Relaxed structures from a DFT study of one Ne atom on free-standing monolayer h-BN with a ten-atom hole (two fused rings) whose 8 rim atoms each carry one H; the relaxed defect's two sides differ

They can include metastable forms, forms that only their symmetry keeps from distorting, and reference structures, such as a clean host or a free molecule. Many lattices were held, and may come from another functional. Learned potentials proposed many of the starting structures, and made any amorphous part.

A sheet (43 B, 8 H, 43 N and 1 Ne atoms), relaxed in r2SCAN+rVV10:
95
Lattice="14.9898 8.6544 0 -14.9898 8.6544 0 0 0 14" pbc="T T F"
H -0.878 1.883 5.497
H 2.121 1.943 5.486
B -1.89 2.521 5.518
B 3.157 2.538 5.516
H 0.628 3.014 5.472
N -1.874 3.95 5.529
N 0.631 4.02 5.492
N 3.136 3.963 5.519
B -0.62 4.686 5.523
B 1.88 4.69 5.516
B 4.385 4.689 5.547
N 1.883 6.132 5.546
H 12.917 8.467 5.531
B 11.859 9.025 5.548
N -10.611 10.46 5.55
N 11.861 10.457 5.537
N -4.373 3.963 5.572
N 5.63 3.964 5.561
B -5.622 4.685 5.596
B -3.122 4.681 5.559
B 6.878 4.685 5.582
N -8.112 6.124 5.617
N -5.618 6.125 5.601
N -3.12 6.121 5.576
N -0.624 6.128 5.553
N 4.38 6.129 5.564
N 6.876 6.127 5.588
N 9.368 6.125 5.605
B -9.361 6.845 5.612
B -6.867 6.846 5.608
B -4.369 6.843 5.596
B -1.871 6.845 5.577
B 0.629 6.846 5.563
B 3.13 6.85 5.567
B 5.628 6.849 5.584
B 8.123 6.847 5.598
B 10.619 6.843 5.603
N -11.823 8.261 5.588
N -9.362 8.289 5.593
N -6.867 8.287 5.604
N -4.369 8.285 5.607
N -1.871 8.286 5.601
N 0.629 8.287 5.592
N 3.129 8.29 5.593
N 5.627 8.29 5.602
N 8.126 8.291 5.6
N 10.63 8.297 5.579
H -12.696 8.764 5.579
B -10.615 9.008 5.576
B -8.116 9.009 5.594
B -5.618 9.007 5.608
B -3.121 9.005 5.612
B -0.621 9.004 5.607
B 1.879 9.008 5.604
B 4.378 9.011 5.607
B 6.876 9.011 5.607
B 9.372 9.012 5.588
N -5.618 10.448 5.61
N -3.121 10.445 5.624
N -0.621 10.446 5.628
N 1.878 10.448 5.625
N -8.113 10.453 5.585
N 4.376 10.452 5.625
N 6.874 10.452 5.618
N 9.368 10.454 5.583
B -9.357 11.177 5.565
B -6.865 11.173 5.598
B -4.37 11.168 5.621
B -1.872 11.162 5.633
B 0.628 11.164 5.633
B 3.127 11.173 5.631
B 5.625 11.173 5.627
B 8.118 11.175 5.605
B 10.607 11.181 5.564
N -6.866 12.615 5.597
N -4.372 12.607 5.624
N -1.867 12.606 5.644
N 0.622 12.609 5.645
N 3.127 12.612 5.638
N 5.628 12.612 5.632
N 8.123 12.616 5.612
B -5.617 13.336 5.61
B -3.125 13.33 5.633
B 1.878 13.338 5.639
B 4.379 13.334 5.632
B 6.873 13.337 5.622
N -3.168 14.748 5.625
N 1.921 14.758 5.629
N 4.389 14.771 5.621
H -2.298 15.253 5.626
H 1.049 15.261 5.626
B 3.138 15.493 5.613
B -0.623 13.3 5.655
H -0.626 14.496 5.674
Ne 10.718 9.894 8.528

A sheet (43 B, 8 H, 43 N and 1 Ne atoms), relaxed in r2SCAN+rVV10:
95
Lattice="14.9898 8.6544 0 -14.9898 8.6544 0 0 0 14" pbc="T T F"
B -11.854 6.845 6.14
N -11.824 8.267 6.113
H -12.696 8.771 6.074
N 1.919 14.762 6.11
H 1.047 15.265 6.073
N -10.605 6.123 6.217
B -10.62 9.015 6.208
N 0.616 12.617 6.25
N 3.122 12.618 6.249
B 1.873 13.344 6.199
H -0.632 14.506 6.247
H 2.112 1.949 6.274
B 3.149 2.545 6.298
B -8.123 4.69 6.342
N -8.118 6.131 6.321
B -9.366 6.852 6.263
N -9.367 8.296 6.259
N -6.873 8.295 6.349
B -8.122 9.016 6.311
N -10.619 10.467 6.262
N -8.12 10.46 6.325
N -0.627 10.454 6.35
N 1.871 10.456 6.32
N 4.37 10.459 6.341
B -9.365 11.184 6.314
B 0.622 11.172 6.307
B 3.121 11.18 6.303
B 5.618 11.18 6.349
N -1.872 12.615 6.346
N 5.621 12.62 6.316
B -0.629 13.309 6.279
B 4.373 13.34 6.257
N -6.875 3.969 6.392
N -4.38 3.972 6.447
N 3.129 3.969 6.363
N 5.622 3.971 6.354
B -5.629 4.694 6.414
B 1.873 4.696 6.409
B 4.377 4.695 6.369
B 6.871 4.692 6.381
N -5.625 6.133 6.399
N -3.127 6.13 6.439
N -0.631 6.136 6.438
N 1.876 6.138 6.406
N 4.373 6.135 6.389
N 6.868 6.134 6.401
N 9.361 6.133 6.421
B -6.873 6.854 6.357
B -4.376 6.852 6.415
B -1.877 6.853 6.431
B 0.622 6.853 6.414
B 3.123 6.857 6.391
B 5.62 6.856 6.396
B 8.116 6.854 6.418
B 10.613 6.851 6.435
N -4.376 8.293 6.401
N -1.878 8.294 6.409
N 0.622 8.295 6.389
N 3.122 8.297 6.376
N 5.62 8.298 6.394
N 8.118 8.298 6.425
B -5.625 9.015 6.376
B -3.127 9.014 6.4
B -0.627 9.013 6.384
B 1.872 9.016 6.362
B 4.371 9.018 6.37
B 6.868 9.018 6.404
B 9.365 9.02 6.441
N -5.624 10.456 6.375
N -3.127 10.454 6.386
N 6.867 10.459 6.391
N 9.36 10.462 6.44
B -6.872 11.18 6.362
B -4.377 11.176 6.385
B -1.877 11.171 6.361
B 8.111 11.183 6.409
N -6.872 12.623 6.383
N -4.378 12.616 6.391
B -5.624 13.343 6.4
B -3.13 13.339 6.387
N -3.174 14.756 6.424
H -2.304 15.262 6.428
N -3.137 1.811 6.472
H -0.886 1.891 6.485
B -4.391 2.535 6.455
B -1.897 2.53 6.478
H 0.621 3.02 6.461
N -1.881 3.958 6.471
N 0.624 4.026 6.454
B -3.129 4.689 6.454
B -0.626 4.693 6.458
N 10.623 8.305 6.453
H 12.91 8.476 6.475
B 11.851 9.033 6.468
Ne -14.562 8.421 7.927

A sheet (43 B, 8 H, 43 N and 1 Ne atoms), relaxed in r2SCAN+rVV10:
95
Lattice="14.9898 8.6544 0 -14.9898 8.6544 0 0 0 14" pbc="T T F"
Ne 0.145 17.168 6.051
N -11.829 8.268 7.539
H -12.701 8.772 7.515
H 1.042 15.269 7.544
H 2.111 1.952 7.575
B 3.148 2.547 7.617
N -10.608 6.125 7.612
B -11.858 6.846 7.566
B -9.368 6.853 7.64
N -9.369 8.298 7.629
B -10.622 9.016 7.589
N -10.619 10.469 7.611
N 3.12 12.62 7.643
B 1.87 13.346 7.62
B 4.371 13.342 7.644
N 1.914 14.765 7.562
N 3.127 3.971 7.67
N 5.621 3.973 7.683
B -8.125 4.691 7.708
B 1.871 4.698 7.715
B 4.376 4.697 7.685
B 6.87 4.693 7.72
N -8.12 6.132 7.687
N 1.874 6.14 7.718
N 4.372 6.137 7.703
N 6.867 6.135 7.739
B -6.875 6.855 7.716
B 0.621 6.854 7.74
B 3.121 6.858 7.706
B 5.619 6.857 7.723
N -6.874 8.296 7.706
N 0.621 8.296 7.728
N 3.121 8.298 7.703
N 5.619 8.299 7.727
B -8.123 9.018 7.67
B -5.626 9.016 7.733
B -0.629 9.013 7.739
B 1.87 9.017 7.705
B 4.369 9.02 7.707
N -8.121 10.462 7.678
N -5.626 10.457 7.736
N -0.629 10.455 7.725
N 1.87 10.457 7.686
N 4.368 10.46 7.694
N 6.865 10.461 7.746
B -9.366 11.185 7.657
B -6.873 11.181 7.716
B -1.879 11.171 7.746
B 0.62 11.173 7.692
B 3.119 11.181 7.674
B 5.616 11.181 7.708
N -6.874 12.624 7.735
N 0.614 12.618 7.663
N 5.62 12.621 7.686
B -0.631 13.311 7.699
H -0.634 14.507 7.683
B -4.392 2.536 7.838
H 0.62 3.02 7.771
N -6.876 3.97 7.755
N -4.382 3.973 7.815
N -1.882 3.958 7.836
N 0.622 4.027 7.763
B -5.631 4.694 7.776
B -3.131 4.69 7.815
B -0.628 4.694 7.794
N -5.626 6.134 7.756
N -3.128 6.13 7.79
N -0.632 6.136 7.774
N 9.359 6.134 7.796
B -4.377 6.853 7.769
B -1.879 6.854 7.777
B 8.114 6.855 7.775
B 10.61 6.852 7.835
N -4.377 8.294 7.757
N -1.879 8.295 7.762
N 8.116 8.299 7.785
B -3.129 9.014 7.761
B 6.867 9.019 7.753
B 9.363 9.021 7.821
N -3.129 10.455 7.759
N 9.359 10.463 7.815
B -4.378 11.177 7.756
B 8.109 11.184 7.772
N -4.38 12.616 7.773
N -1.875 12.616 7.751
B -5.626 13.345 7.77
B -3.132 13.34 7.789
N -3.177 14.757 7.838
N -3.139 1.813 7.884
H -0.887 1.893 7.927
B -1.899 2.53 7.885
N 10.62 8.306 7.859
H 12.906 8.477 7.949
B 11.848 9.034 7.901
H -2.307 15.262 7.857
